Relaxed structures from a DFT study of these cases:
- tetrakis(dimethylamido)hafnium adsorbed on a full inhibitor layer of bis(dimethylamino)dimethylsilane (bound by SiMe2(NMe2)2 → SiC6H17N2* + ½ H2; 1.9 per nm²), less one molecule per cell, on bare Ru(0001)
- the reaction Hf(NMe2)4 → Hf(NMe2)3* + NMe2* (Hf(NMe2)4 = tetrakis(dimethylamido)hafnium) at a full inhibitor layer of bis(dimethylamino)dimethylsilane (bound by SiMe2(NMe2)2 → SiC6H17N2* + ½ H2; 1.9 per nm²) on bare Ru(0001)
- the reaction Hf(NMe2)4 → C8H23HfN4* + H* (by C-H scission; Hf(NMe2)4 = tetrakis(dimethylamido)hafnium) at a full inhibitor layer of bis(dimethylamino)dimethylsilane (bound by SiMe2(NMe2)2 → SiC6H17N2* + ½ H2; 1.9 per nm²), less one molecule per cell, on bare Ru(0001)
- tetrakis(dimethylamido)hafnium adsorbed on a full inhibitor layer of bis(dimethylamino)dimethylsilane (bound by SiMe2(NMe2)2 → SiC6H17N2* + ½ H2; 1.9 per nm²) on bare Ru(0001)
- the reaction Hf(NMe2)4 → C8H23HfN4* + H* (by C-H scission; Hf(NMe2)4 = tetrakis(dimethylamido)hafnium) at a full inhibitor layer of bis(dimethylamino)dimethylsilane (bound by SiMe2(NMe2)2 → SiC6H17N2* + ½ H2; 1.9 per nm²) on bare Ru(0001)
- the reaction [C6H17N2Si]* + Hf(NMe2)4 → NMe2* + [C6H17N2Si]Hf(NMe2)3* (Hf(NMe2)4 = tetrakis(dimethylamido)hafnium) at a full inhibitor layer of bis(dimethylamino)dimethylsilane (bound by SiMe2(NMe2)2 → SiC6H17N2* + ½ H2; 1.9 per nm²) on bare Ru(0001)

They can include metastable forms and reference structures, such as a clean host or a free molecule. Learned potentials proposed many of the starting structures, and made any amorphous part.

A slab (C26H75HfN10Ru100Si3), relaxed in r2SCAN+rVV10 with the first 50 atoms held:
215
Lattice="13.485 0 0 -6.7425 11.6784 0 0 0 30" pbc="T T F"
Ru 0 1.557 6
Ru 2.697 1.557 6
Ru 5.394 1.557 6
Ru 8.091 1.557 6
Ru 10.788 1.557 6
Ru -1.349 3.893 6
Ru 1.348 3.893 6
Ru 4.045 3.893 6
Ru 6.742 3.893 6
Ru 9.439 3.893 6
Ru -2.697 6.229 6
Ru 0 6.229 6
Ru 2.697 6.229 6
Ru 5.394 6.229 6
Ru 8.091 6.229 6
Ru -4.046 8.564 6
Ru -1.349 8.564 6
Ru 1.348 8.564 6
Ru 4.045 8.564 6
Ru 6.742 8.564 6
Ru -5.394 10.9 6
Ru -2.697 10.9 6
Ru 0 10.9 6
Ru 2.697 10.9 6
Ru 5.394 10.9 6
Ru 1.348 0.779 8.126
Ru 4.045 0.779 8.126
Ru 6.742 0.779 8.126
Ru 9.439 0.779 8.126
Ru 12.136 0.779 8.126
Ru 0 3.114 8.126
Ru 2.697 3.114 8.126
Ru 5.394 3.114 8.126
Ru 8.091 3.114 8.126
Ru 10.788 3.114 8.126
Ru -1.349 5.45 8.126
Ru 1.348 5.45 8.126
Ru 4.045 5.45 8.126
Ru 6.742 5.45 8.126
Ru 9.439 5.45 8.126
Ru -2.697 7.786 8.126
Ru 0 7.786 8.126
Ru 2.697 7.786 8.126
Ru 5.394 7.786 8.126
Ru 8.091 7.786 8.126
Ru -4.046 10.121 8.126
Ru -1.349 10.121 8.126
Ru 1.348 10.121 8.126
Ru 4.045 10.121 8.126
Ru 6.742 10.121 8.126
Ru 2.691 1.556 10.248
Ru 5.394 1.559 10.247
Ru 8.087 1.554 10.239
Ru 9.445 3.89 10.249
Ru 8.086 6.226 10.245
Ru -4.05 8.564 10.25
Ru -1.35 8.584 10.213
Ru -5.399 10.908 10.237
Ru 2.697 10.9 10.245
Ru 5.393 10.903 10.246
Ru -0.009 1.563 10.272
Ru 10.801 1.558 10.253
Ru -1.34 3.881 10.253
Ru 1.346 3.888 10.264
Ru 4.058 3.893 10.261
Ru 6.732 3.899 10.269
Ru -2.7 6.226 10.253
Ru 0.004 6.233 10.256
Ru 2.705 6.22 10.252
Ru 5.395 6.219 10.254
Ru 1.346 8.561 10.263
Ru 4.042 8.565 10.257
Ru 6.741 8.567 10.251
Ru -2.683 10.901 10.252
Ru -0.013 10.895 10.254
Ru 4.043 0.742 12.286
Ru 6.746 0.735 12.288
Ru 1.392 0.773 12.283
Ru 9.398 0.763 12.267
Ru 2.682 3.096 12.277
Ru 8.101 3.1 12.263
Ru 10.741 3.116 12.345
Ru -1.353 5.439 12.279
Ru 1.354 5.474 12.279
Ru 9.445 5.467 12.277
Ru -2.715 7.788 12.316
Ru 0 7.788 12.331
Ru 2.683 7.796 12.298
Ru 5.38 7.826 12.275
Ru 8.11 7.82 12.276
Ru -4.089 10.148 12.287
Ru 1.384 10.132 12.305
Ru 4.029 10.082 12.289
Ru 6.76 10.095 12.283
Ru 12.135 0.735 12.369
Ru 0.02 3.134 12.41
Ru 5.414 3.086 12.37
Ru 4.024 5.464 12.37
Ru 6.774 5.489 12.37
Ru -1.354 10.119 12.413
C -1.432 8.654 13.976
H -2.363 7.929 14.106
H -0.53 7.915 14.144
C 10.442 3.034 14.476
C 3.921 5.567 14.539
N 12.108 0.586 14.634
H 3.367 2.87 14.581
N 5.462 3.033 14.626
H -1.344 5.075 14.571
N 6.842 5.706 14.625
H 0.718 0.261 14.746
N -0.152 3.305 14.733
H 8.937 5.851 14.713
H 5.764 7.558 14.666
H 7.533 7.703 14.673
H 4.196 10.505 14.699
H 9.993 0.322 14.774
H 6.401 1.174 14.777
H 4.23 1.338 14.81
H 7.519 2.535 14.827
H 9.559 2.461 14.777
H 0.398 5.343 14.82
H 6.472 10.486 14.823
H 10.33 4.039 14.89
H 3.006 5.094 14.903
H 3.863 6.615 14.855
H -3.841 10.226 14.907
H 8.301 4.222 14.984
H 1.692 9.949 15.01
H 1.468 2.004 15.133
C 4.211 2.4 15.082
C -0.45 4.707 15.099
C 6.686 7.112 15.055
C 4.175 11.525 15.112
C 6.544 2.191 15.164
Si 11.929 2.286 15.182
Si 5.419 4.754 15.177
C 8.128 5.27 15.187
C 6.535 11.533 15.155
H 1.808 3.725 15.306
C 1.065 2.951 15.482
H 0.489 11.151 15.49
H 2.76 0.043 15.83
Si -1.408 9.149 15.805
H 1.529 7.666 15.939
C 1.076 10.309 15.857
C -3.632 10.683 15.883
H 4.084 2.479 16.174
H -0.62 4.812 16.182
H 6.689 7.184 16.152
N -2.213 10.64 16.183
H 4.175 11.45 16.208
H 6.518 2.151 16.262
H 8.171 5.448 16.271
H 6.566 11.549 16.255
H -3.335 7.768 16.446
N 0.21 9.272 16.372
H -1.9 6.759 16.452
H 3.628 8.955 16.544
H 0.875 2.906 16.563
H -4.243 10.167 16.646
H 1.759 10.671 16.638
C -2.274 7.751 16.716
C 0.945 8.091 16.775
H 5.357 9.13 16.906
C 5.641 4.64 17.045
C 11.875 2.22 17.07
H 0.269 7.32 17.142
H 4.558 7.558 17.07
C 4.426 8.638 17.23
H 6.553 4.105 17.32
H 2.625 5.988 17.34
H 10.915 1.803 17.385
H 4.48 0.62 17.467
H -0.823 1.629 17.545
H -1.559 3.229 17.487
H 4.806 4.13 17.53
H 5.706 5.627 17.512
C -1.932 11.253 17.472
H 1.646 8.331 17.586
H -0.863 11.228 17.683
H -2.204 7.868 17.801
H 2.642 4.302 17.872
C 2.364 5.327 18.17
H 1.266 5.334 18.275
H 3.093 10.744 18.326
H -2.456 10.751 18.304
H 7.829 6.911 18.465
N 4.12 8.916 18.617
H 4.835 10.903 18.601
H 6.996 8.438 18.825
C 3.942 10.322 18.885
C 7.331 7.493 19.259
N 3.024 5.723 19.39
H 7.111 4.859 19.617
N 6.218 6.769 19.831
Hf 4.253 7.309 19.841
H 3.76 10.484 19.949
H 8.101 7.722 20.012
H 3.125 3.77 20.216
C 6.633 5.494 20.377
C 2.752 4.779 20.458
H 1.674 4.689 20.661
H 5.776 4.94 20.772
H 7.353 5.622 21.2
H 1.799 7.786 21.27
H 3.231 5.094 21.392
N 3.85 7.914 21.734
C 2.455 8.021 22.117
H 5.78 8.092 22.52
H 2.203 9.036 22.457
C 4.74 8.194 22.837
H 2.199 7.328 22.933
H 4.599 9.216 23.219
H 4.571 7.509 23.681

A slab (C26H75HfN10Ru100Si3), relaxed in r2SCAN+rVV10 with the first 50 atoms held:
215
Lattice="13.485 0 0 -6.7425 11.6784 0 0 0 30" pbc="T T F"
Ru 0 1.557 6
Ru 2.697 1.557 6
Ru 5.394 1.557 6
Ru 8.091 1.557 6
Ru 10.788 1.557 6
Ru -1.349 3.893 6
Ru 1.348 3.893 6
Ru 4.045 3.893 6
Ru 6.742 3.893 6
Ru 9.439 3.893 6
Ru -2.697 6.229 6
Ru 0 6.229 6
Ru 2.697 6.229 6
Ru 5.394 6.229 6
Ru 8.091 6.229 6
Ru -4.046 8.564 6
Ru -1.349 8.564 6
Ru 1.348 8.564 6
Ru 4.045 8.564 6
Ru 6.742 8.564 6
Ru -5.394 10.9 6
Ru -2.697 10.9 6
Ru 0 10.9 6
Ru 2.697 10.9 6
Ru 5.394 10.9 6
Ru 1.348 0.779 8.126
Ru 4.045 0.779 8.126
Ru 6.742 0.779 8.126
Ru 9.439 0.779 8.126
Ru 12.136 0.779 8.126
Ru 0 3.114 8.126
Ru 2.697 3.114 8.126
Ru 5.394 3.114 8.126
Ru 8.091 3.114 8.126
Ru 10.788 3.114 8.126
Ru -1.349 5.45 8.126
Ru 1.348 5.45 8.126
Ru 4.045 5.45 8.126
Ru 6.742 5.45 8.126
Ru 9.439 5.45 8.126
Ru -2.697 7.786 8.126
Ru 0 7.786 8.126
Ru 2.697 7.786 8.126
Ru 5.394 7.786 8.126
Ru 8.091 7.786 8.126
Ru -4.046 10.121 8.126
Ru -1.349 10.121 8.126
Ru 1.348 10.121 8.126
Ru 4.045 10.121 8.126
Ru 6.742 10.121 8.126
Ru 2.692 1.556 10.248
Ru 5.394 1.559 10.247
Ru 8.087 1.554 10.239
Ru 9.445 3.89 10.25
Ru 8.086 6.226 10.245
Ru -4.05 8.564 10.25
Ru -1.35 8.584 10.212
Ru -5.4 10.908 10.237
Ru 2.697 10.9 10.246
Ru 5.393 10.903 10.247
Ru -0.009 1.562 10.271
Ru 10.801 1.558 10.253
Ru -1.341 3.881 10.253
Ru 1.346 3.888 10.263
Ru 4.059 3.893 10.261
Ru 6.731 3.899 10.269
Ru -2.701 6.226 10.253
Ru 0.004 6.233 10.256
Ru 2.705 6.22 10.252
Ru 5.396 6.219 10.254
Ru 1.346 8.56 10.263
Ru 4.042 8.565 10.257
Ru 6.741 8.567 10.251
Ru -2.683 10.901 10.252
Ru -0.013 10.895 10.254
Ru 4.042 0.742 12.287
Ru 6.746 0.734 12.288
Ru 1.392 0.773 12.283
Ru 9.398 0.763 12.267
Ru 2.682 3.096 12.275
Ru 8.101 3.1 12.263
Ru 10.74 3.115 12.345
Ru -1.353 5.44 12.278
Ru 1.354 5.474 12.278
Ru 9.446 5.467 12.277
Ru -2.714 7.788 12.315
Ru -0.001 7.789 12.329
Ru 2.683 7.796 12.298
Ru 5.381 7.826 12.275
Ru 8.11 7.82 12.276
Ru -4.089 10.148 12.286
Ru 1.384 10.132 12.305
Ru 4.029 10.082 12.29
Ru 6.761 10.095 12.283
Ru 12.135 0.736 12.369
Ru 0.019 3.134 12.408
Ru 5.413 3.087 12.37
Ru 4.024 5.465 12.367
Ru 6.774 5.49 12.371
Ru -1.354 10.119 12.413
C -1.434 8.654 13.979
H -2.367 7.933 14.109
H -0.534 7.915 14.146
C 10.44 3.03 14.476
C 3.92 5.569 14.535
N 12.111 0.587 14.635
H 3.366 2.869 14.586
N 5.461 3.035 14.628
H -1.352 5.074 14.556
N 6.84 5.707 14.628
H 0.722 0.266 14.747
N -0.155 3.309 14.728
H 8.935 5.851 14.713
H 5.765 7.561 14.67
H 7.534 7.703 14.681
H 4.203 10.504 14.699
H 9.997 0.319 14.778
H 6.399 1.175 14.78
H 4.232 1.338 14.806
H 7.519 2.535 14.826
H 9.559 2.454 14.775
H 0.388 5.349 14.812
H 6.48 10.489 14.822
H 10.325 4.034 14.891
H 3.004 5.096 14.896
H 3.861 6.616 14.851
H -3.838 10.225 14.905
H 8.299 4.222 14.98
H 1.685 9.957 14.996
H 1.466 2.013 15.132
C 4.212 2.399 15.083
C -0.458 4.711 15.088
C 6.687 7.113 15.06
C 4.181 11.523 15.114
C 6.544 2.193 15.165
Si 11.93 2.287 15.182
Si 5.416 4.756 15.178
C 8.127 5.27 15.187
C 6.54 11.536 15.156
H 1.806 3.735 15.292
C 1.064 2.962 15.476
H 0.488 11.159 15.491
H 2.762 0.045 15.822
Si -1.406 9.152 15.806
C 1.076 10.314 15.85
H 1.517 7.665 15.909
C -3.631 10.686 15.88
H 4.087 2.473 16.175
H -0.635 4.818 16.17
H 6.688 7.183 16.157
N -2.213 10.642 16.183
H 4.182 11.446 16.21
H 6.52 2.154 16.263
H 8.172 5.445 16.271
H 6.57 11.55 16.255
H -1.903 6.762 16.445
N 0.214 9.278 16.369
H -3.331 7.782 16.496
H 3.658 8.973 16.542
H 0.878 2.925 16.558
H -4.244 10.173 16.643
H 1.767 10.672 16.627
C -2.261 7.754 16.729
C 0.951 8.092 16.756
C 5.63 4.644 17.047
H 5.372 9.122 16.979
C 11.887 2.225 17.07
H 0.276 7.324 17.134
H 4.55 7.555 17.08
H 6.555 4.13 17.325
H 2.699 5.946 17.268
C 4.423 8.633 17.254
H 10.934 1.799 17.394
H 4.47 0.619 17.467
H -0.8 1.645 17.54
H -1.553 3.236 17.486
H 4.806 4.112 17.527
H 5.668 5.631 17.516
C -1.935 11.255 17.472
H 1.667 8.326 17.555
H -0.865 11.238 17.68
H 2.624 4.273 17.835
H -2.154 7.861 17.812
H 1.223 5.329 18.032
C 2.325 5.308 18.073
H -2.453 10.749 18.304
H 3.066 10.734 18.337
N 4.064 8.889 18.632
H 7.693 6.705 18.659
H 4.799 10.868 18.672
C 3.892 10.293 18.917
H 6.941 8.273 19.017
N 2.823 5.724 19.361
C 7.195 7.3 19.443
H 6.78 4.671 19.747
N 6.011 6.638 19.944
Hf 4.082 7.276 19.861
H 3.675 10.442 19.976
H 2.692 3.801 20.244
H 7.939 7.463 20.237
H 1.248 4.806 20.446
C 2.348 4.836 20.404
C 6.317 5.333 20.494
H 5.407 4.837 20.848
H 1.665 8.144 20.945
H 7.01 5.406 21.345
H 2.706 5.156 21.387
N 3.604 7.884 21.731
C 2.206 8.234 21.897
H 2.081 9.27 22.245
H 1.699 7.578 22.621
H 5.387 7.686 22.798
C 4.345 7.964 22.966
H 4.327 8.981 23.385
H 3.931 7.293 23.734

A slab (C18H51N6Ru100Si3), relaxed in r2SCAN+rVV10 with the first 50 atoms held:
178
Lattice="13.485 0 0 -6.7425 11.6784 0 0 0 25" pbc="T T F"
Ru 0 1.557 6
Ru 2.697 1.557 6
Ru 5.394 1.557 6
Ru 8.091 1.557 6
Ru 10.788 1.557 6
Ru -1.349 3.893 6
Ru 1.348 3.893 6
Ru 4.045 3.893 6
Ru 6.742 3.893 6
Ru 9.439 3.893 6
Ru -2.697 6.229 6
Ru 0 6.229 6
Ru 2.697 6.229 6
Ru 5.394 6.229 6
Ru 8.091 6.229 6
Ru -4.046 8.564 6
Ru -1.349 8.564 6
Ru 1.348 8.564 6
Ru 4.045 8.564 6
Ru 6.742 8.564 6
Ru -5.394 10.9 6
Ru -2.697 10.9 6
Ru 0 10.9 6
Ru 2.697 10.9 6
Ru 5.394 10.9 6
Ru 1.348 0.779 8.126
Ru 4.045 0.779 8.126
Ru 6.742 0.779 8.126
Ru 9.439 0.779 8.126
Ru 12.136 0.779 8.126
Ru 0 3.114 8.126
Ru 2.697 3.114 8.126
Ru 5.394 3.114 8.126
Ru 8.091 3.114 8.126
Ru 10.788 3.114 8.126
Ru -1.349 5.45 8.126
Ru 1.348 5.45 8.126
Ru 4.045 5.45 8.126
Ru 6.742 5.45 8.126
Ru 9.439 5.45 8.126
Ru -2.697 7.786 8.126
Ru 0 7.786 8.126
Ru 2.697 7.786 8.126
Ru 5.394 7.786 8.126
Ru 8.091 7.786 8.126
Ru -4.046 10.121 8.126
Ru -1.349 10.121 8.126
Ru 1.348 10.121 8.126
Ru 4.045 10.121 8.126
Ru 6.742 10.121 8.126
Ru 2.694 1.555 10.247
Ru 8.089 1.554 10.239
Ru -1.349 8.584 10.214
Ru 6.744 8.568 10.25
Ru -5.398 10.906 10.239
Ru -0.014 10.895 10.25
Ru 2.698 10.901 10.243
Ru 5.392 10.903 10.245
Ru -0.01 1.559 10.268
Ru 5.394 1.562 10.25
Ru 10.8 1.559 10.255
Ru -1.345 3.88 10.253
Ru 1.345 3.889 10.254
Ru 4.057 3.892 10.264
Ru 6.727 3.904 10.274
Ru 9.443 3.891 10.259
Ru -2.703 6.226 10.254
Ru 0.002 6.232 10.253
Ru 2.705 6.222 10.251
Ru 5.399 6.218 10.254
Ru 8.087 6.224 10.252
Ru -4.047 8.563 10.252
Ru 1.347 8.561 10.258
Ru 4.042 8.566 10.258
Ru -2.682 10.902 10.252
Ru 6.743 0.723 12.281
Ru 1.393 0.766 12.279
Ru 4.043 0.756 12.295
Ru 9.401 0.761 12.267
Ru 2.693 3.084 12.273
Ru 8.099 3.108 12.268
Ru -1.356 5.442 12.275
Ru 1.352 5.476 12.272
Ru 9.443 5.469 12.285
Ru -2.71 7.786 12.324
Ru -0.001 7.79 12.322
Ru 2.683 7.8 12.296
Ru 5.382 7.824 12.277
Ru 8.117 7.821 12.276
Ru -4.087 10.146 12.289
Ru 1.383 10.135 12.298
Ru 4.021 10.088 12.286
Ru 6.762 10.1 12.282
Ru 12.132 0.734 12.375
Ru 0.022 3.125 12.383
Ru 5.398 3.089 12.38
Ru 10.749 3.124 12.361
Ru 4.014 5.456 12.357
Ru 6.774 5.501 12.39
Ru -1.345 10.118 12.418
C -1.395 8.661 13.992
H -0.512 7.889 14.128
H -2.34 7.97 14.139
H 7.73 3.1 14.435
C 10.542 3.126 14.515
C 3.83 5.478 14.51
H 5.449 7.53 14.487
N 12.079 0.591 14.65
N 5.628 3.068 14.647
H 7.019 1.492 14.682
N -0.025 3.237 14.665
H -1.102 5.081 14.65
H 0.663 5.237 14.738
N 6.734 5.817 14.684
H 7.187 7.882 14.687
H 4.032 10.602 14.715
H 0.654 0.074 14.782
H 9.952 0.488 14.768
H -3.666 10.194 14.768
H 4.776 1.153 14.896
H 9.648 2.6 14.86
H 2.032 3.395 14.859
H 10.476 4.151 14.897
H 2.964 4.914 14.861
H 8.768 6.282 14.929
H 3.678 6.499 14.88
H 6.277 10.405 14.858
H 1.448 1.751 15.008
C 6.955 2.544 14.981
C 6.372 7.218 15.001
H 3.647 2.496 15.118
C -0.193 4.644 15.085
H 1.329 11.002 15.083
C 4.089 11.623 15.12
Si 12.016 2.309 15.184
Si 5.362 4.77 15.187
C 6.435 11.442 15.186
C 4.661 2.163 15.308
C 1.231 2.782 15.273
H 8.389 4.595 15.26
H 1.945 8.539 15.263
C 8.026 5.607 15.374
Si -1.244 9.127 15.824
C -3.61 10.53 15.81
H -3.958 11.573 15.828
H 7.173 2.618 16.058
H 6.211 7.355 16.081
C 0.87 10.876 16.078
H -0.247 4.724 16.181
C 1.421 8.542 16.235
H 0.055 11.595 16.16
H 4.068 11.56 16.217
N 0.365 9.536 16.277
N -2.256 10.443 16.309
H 6.457 11.462 16.285
H 4.845 2.121 16.39
H 1.221 2.902 16.367
H 7.935 5.837 16.445
H 1.021 7.539 16.4
H -4.324 9.931 16.404
H -1.173 6.692 16.482
H -2.793 7.364 16.578
C -1.737 7.58 16.77
H 1.625 11.114 16.841
H 2.163 8.741 17.02
C 12.075 2.274 17.07
C 5.406 4.715 17.072
H -0.54 1.768 17.496
H 11.183 1.781 17.462
H -1.424 3.294 17.462
H 4.495 4.249 17.453
H 6.257 4.174 17.494
H 5.43 5.73 17.477
C -2.174 10.882 17.692
H 4.25 0.251 17.774
H -1.613 7.722 17.847
H -1.15 10.804 18.061
H -2.823 10.292 18.358

A slab (C26H75HfN10Ru100Si3), relaxed in r2SCAN+rVV10 with the first 50 atoms held:
215
Lattice="13.485 0 0 -6.7425 11.6784 0 0 0 30" pbc="T T F"
Ru 0 1.557 6
Ru 2.697 1.557 6
Ru 5.394 1.557 6
Ru 8.091 1.557 6
Ru 10.788 1.557 6
Ru -1.349 3.893 6
Ru 1.348 3.893 6
Ru 4.045 3.893 6
Ru 6.742 3.893 6
Ru 9.439 3.893 6
Ru -2.697 6.229 6
Ru 0 6.229 6
Ru 2.697 6.229 6
Ru 5.394 6.229 6
Ru 8.091 6.229 6
Ru -4.046 8.564 6
Ru -1.349 8.564 6
Ru 1.348 8.564 6
Ru 4.045 8.564 6
Ru 6.742 8.564 6
Ru -5.394 10.9 6
Ru -2.697 10.9 6
Ru 0 10.9 6
Ru 2.697 10.9 6
Ru 5.394 10.9 6
Ru 1.348 0.779 8.126
Ru 4.045 0.779 8.126
Ru 6.742 0.779 8.126
Ru 9.439 0.779 8.126
Ru 12.136 0.779 8.126
Ru 0 3.114 8.126
Ru 2.697 3.114 8.126
Ru 5.394 3.114 8.126
Ru 8.091 3.114 8.126
Ru 10.788 3.114 8.126
Ru -1.349 5.45 8.126
Ru 1.348 5.45 8.126
Ru 4.045 5.45 8.126
Ru 6.742 5.45 8.126
Ru 9.439 5.45 8.126
Ru -2.697 7.786 8.126
Ru 0 7.786 8.126
Ru 2.697 7.786 8.126
Ru 5.394 7.786 8.126
Ru 8.091 7.786 8.126
Ru -4.046 10.121 8.126
Ru -1.349 10.121 8.126
Ru 1.348 10.121 8.126
Ru 4.045 10.121 8.126
Ru 6.742 10.121 8.126
Ru 5.39 1.557 10.243
Ru 8.087 1.558 10.234
Ru 10.796 1.565 10.241
Ru 0.001 6.232 10.247
Ru 5.403 6.225 10.236
Ru -1.337 8.558 10.231
Ru 1.341 8.559 10.237
Ru 4.045 8.57 10.248
Ru -0.002 10.899 10.248
Ru 2.696 10.896 10.23
Ru 5.383 10.91 10.243
Ru -0.01 1.565 10.278
Ru 2.688 1.558 10.258
Ru -1.34 3.882 10.255
Ru 1.342 3.894 10.257
Ru 4.065 3.899 10.251
Ru 6.732 3.902 10.266
Ru 9.446 3.895 10.25
Ru -2.701 6.232 10.26
Ru 2.698 6.226 10.253
Ru 8.084 6.22 10.259
Ru -4.044 8.573 10.267
Ru 6.749 8.572 10.257
Ru -5.391 10.897 10.253
Ru -2.712 10.889 10.271
Ru 6.764 0.739 12.265
Ru 1.366 0.793 12.285
Ru 4.036 0.779 12.279
Ru 9.399 0.759 12.259
Ru 2.715 3.104 12.278
Ru 8.108 3.115 12.259
Ru 10.75 3.149 12.336
Ru 4.021 5.43 12.309
Ru -1.36 5.466 12.277
Ru 1.328 5.491 12.268
Ru 9.43 5.473 12.286
Ru -2.667 7.785 12.329
Ru 2.682 7.8 12.293
Ru 5.381 7.81 12.278
Ru 8.096 7.776 12.301
Ru -1.325 10.115 12.322
Ru 4.04 10.095 12.268
Ru 6.692 10.11 12.299
Ru 1.367 10.151 12.274
Ru 12.096 0.768 12.359
Ru 5.42 3.049 12.363
Ru 0.034 3.122 12.398
Ru 6.737 5.476 12.388
Ru -0.007 7.799 12.378
Ru -4.082 10.19 12.52
H 8.018 9.33 13.318
C -1.011 8.531 14.145
H -1.147 9.667 14.235
C 3.621 4.903 14.346
H 2.768 7.481 14.32
H -2.051 8.106 14.297
H 3.02 3.976 14.397
H 7.73 2.852 14.5
C 10.5 3.333 14.459
N 11.905 0.723 14.617
N 5.619 2.839 14.621
H 5.027 7.153 14.606
H 2.014 9.075 14.628
H 9.773 0.65 14.669
H 4.793 0.916 14.718
H 7.004 1.261 14.727
N -0.035 3.212 14.727
H -0.967 5.125 14.653
N 6.516 5.638 14.697
H 6.692 7.754 14.707
H 8.72 8.083 14.73
C -3.944 10.652 14.725
H 3.842 10.756 14.725
H 0.472 0.24 14.811
H 1.623 1.9 14.819
H 9.588 2.861 14.833
H 10.484 4.373 14.807
H 0.791 5.163 14.809
H 6.127 10.544 14.782
H 2.622 0.044 14.852
H 3.025 5.655 14.867
H -2.871 10.47 14.859
H 3.629 2.213 15.032
C 6.93 2.318 15.019
H 8.559 6.077 14.959
C 10.64 0.115 15.079
Si 5.212 4.499 15.14
C -0.111 4.631 15.127
C 6.01 6.981 15.064
C 2.36 8.163 15.12
C 4.651 1.893 15.201
Si 11.903 2.432 15.163
C 6.247 11.568 15.156
H 8.138 4.424 15.351
C 7.793 5.447 15.417
C 1.103 2.609 15.466
H 1.804 3.395 15.747
H 3.232 8.429 15.729
C -4.452 8.518 15.696
N -4.699 9.938 15.723
H -3.393 8.266 15.816
N 1.331 7.524 15.898
Si -0.264 8.21 15.883
H 1.182 11.133 15.952
H 7.087 2.392 16.108
H 10.579 0.114 16.177
H -0.202 4.734 16.216
H -2.031 6.447 16.217
H 5.917 7.074 16.154
H 4.831 1.786 16.277
H -1.416 11.274 16.332
H 6.215 11.549 16.258
H 0.785 2.102 16.383
H 5.225 9.278 16.354
H 7.687 5.716 16.477
H 8.473 7.992 16.483
H 2.666 6.178 16.811
N -0.118 9.674 16.818
C 1.089 10.476 16.834
C -1.439 7.11 16.851
H 1.974 9.846 16.88
C 11.802 2.368 17.05
C 5.15 4.472 17.027
C 1.851 6.86 17.081
H -2.194 9.883 17.102
C -1.282 10.487 17.085
H 3.425 0.431 17.233
H 10.756 2.232 17.338
H 4.274 3.911 17.365
H 5.051 5.482 17.434
H -2.134 7.742 17.408
C 5.067 9.269 17.432
H 12.382 1.574 17.525
H -1.362 3.318 17.488
H 6.031 4.02 17.492
H 2.79 2.046 17.55
H 1.081 6.264 17.569
H -0.916 6.502 17.59
H 4.744 8.255 17.721
H 4.22 9.939 17.654
Hf -5.331 10.251 17.667
H 1.093 11.117 17.725
H 2.245 7.572 17.824
C 2.929 1.048 17.992
N 6.255 9.671 18.138
H -1.188 10.975 18.064
N 1.669 0.455 18.38
H 8.117 7.374 18.563
H 3.624 1.16 18.84
N -4.209 9.093 18.941
H 0.785 2.273 18.992
H -3.677 7.032 18.971
C 8.958 7.7 19.182
C 0.977 1.255 19.363
H 0.016 0.807 19.62
C 6.027 9.638 19.575
H -2.234 9.018 19.71
H -2.99 10.617 19.717
H 5.757 8.627 19.917
C -3.187 9.552 19.855
H 5.211 10.314 19.869
H 6.926 9.938 20.125
H 8.668 7.533 20.232
H 1.567 1.355 20.288
H -3.485 9.401 20.905
